Relaxed surfaces of Nd3InN (Pm-3m)

Miller indices refer to the conventional cell with roughly a = 5.0 Å. A slab's termination, or an adsorbate's site, needn't be the most stable one. Unless it was free, the lattice is the bulk crystal's, which may come from another functional.

A (100) slab (2 In, 2 N and 6 Nd atoms), relaxed in RPBE with the first 5 atoms held:
10
Lattice="5.0855 0 0 0 5.0855 0 0 0 23.1483" pbc="T T F"
Nd 2.543 0 10.303
Nd 0 2.543 10.303
N 2.543 2.543 10.303
In 0 0 12.846
Nd 2.543 2.543 12.846
Nd 2.543 2.543 7.864
In 0 0 8.088
N 2.543 2.543 15.303
Nd 2.543 0 15.459
Nd 0 2.543 15.459

A (100) slab (2 In, 2 N and 6 Nd atoms), relaxed in RPBE with the first 5 atoms held:
10
Lattice="5.0855 0 0 0 5.0855 0 0 0 23.1483" pbc="T T F"
Nd 2.543 2.543 6.614
In 0 0 6.838
Nd 2.543 0 9.053
Nd 0 2.543 9.053
N 2.543 2.543 9.053
Nd 2.543 2.543 11.624
In 0 0 11.729
N 2.543 2.543 14.09
Nd 2.543 0 14.248
Nd 0 2.543 14.248

A (100) slab with N added as an adsorbate (4 In, 5 N and 12 Nd atoms), relaxed in RPBE with the first 10 atoms held:
21
Lattice="5.0855 5.0855 0 -5.0855 5.0855 0 0 0 23.1483" pbc="T T F"
Nd -2.543 2.543 6.614
Nd 2.543 2.543 6.614
In 0 0 6.838
In 0 5.086 6.838
N -2.543 2.543 9.053
Nd 0 2.543 9.053
N 2.543 2.543 9.053
Nd -2.543 5.086 9.053
Nd 2.543 5.086 9.053
Nd 0 7.628 9.053
In 0 0 11.565
Nd -2.543 2.543 11.684
Nd 2.543 2.543 11.684
In 0 5.086 11.743
N -2.543 2.543 14.085
N 2.543 2.543 14.085
Nd 0 2.418 14.388
Nd -2.668 5.086 14.388
Nd 2.668 5.086 14.388
Nd 0 7.753 14.388
N 0 0 14.838
